Relaxed crystal structures

Cd3(CO3)(SeO3)(OH)2 (Pnma), relaxed in r2SCAN:
{"group": "Pnma", "cell": {"a": 6.574, "b": 10.488, "c": 10.366}, "sites": [["Cd", "4c", 0.2533, 0.25, 0.1242], ["Cd", "8d", 0.0291, 0.5459, 0.3324], ["H", "8d", 0.142, 0.0086, 0.0943], ["C", "4c", 0.1262, 0.25, 0.8524], ["Se", "4c", 0.248, 0.25, 0.4743], ["O", "4c", 0.0467, 0.25, 0.7383], ["O", "4c", 0.3806, 0.25, 0.3349], ["O", "8d", 0.0737, 0.1293, 0.4592], ["O", "8d", 0.1637, 0.1439, 0.9095], ["O", "8d", 0.2096, 0.0362, 0.1721]]}

Cd3Sc2Ge3O12 (Ia-3d), relaxed in r2SCAN:
{"group": "Ia-3d", "cell": {"a": 12.472}, "sites": [["Cd", "24c", 0.125, 0, 0.25], ["Sc", "16a", 0, 0, 0], ["Ge", "24d", 0.375, 0, 0.25], ["O", "96h", -0.0341, 0.0527, 0.1556]]}
